Relaxed point defects in Co2BeSi (Fm-3m)

Each is one defect in a periodic cell, named by the atoms that it adds and removes. Nearby atoms may have rearranged, and its site needn't be the most stable one. Unless it was free, the lattice is the bulk crystal's, which may come from another functional.

One interstitial H atom (Be4Co8HSi4, net moment 0.1 μB), relaxed in r2SCAN with the lattice free:
17
Lattice="-5.4672 -5.3554 -0.0101 -5.4671 -10.7107 -0.0101 -19.1249 -18.7438 5.2378" pbc="T T T"
Si -8.06 -10.719 0.04
Si -5.469 -8.042 0
Be -2.714 -2.686 0.005
Be -5.632 -10.719 0.054
Co -12.28 -14.712 1.336
Co -9.548 -12.054 1.284
Co -9.548 -9.385 1.284
Co -6.813 -6.727 1.346
Si -19.163 -24.108 2.588
Be -16.343 -18.752 2.606
Be -13.668 -16.075 2.609
Si -10.9 -10.719 2.607
Co -23.224 -28.106 3.911
Co -20.49 -22.76 3.918
Co -17.756 -20.11 3.921
Co -15.022 -14.744 3.928
H -23.362 -24.108 4.662
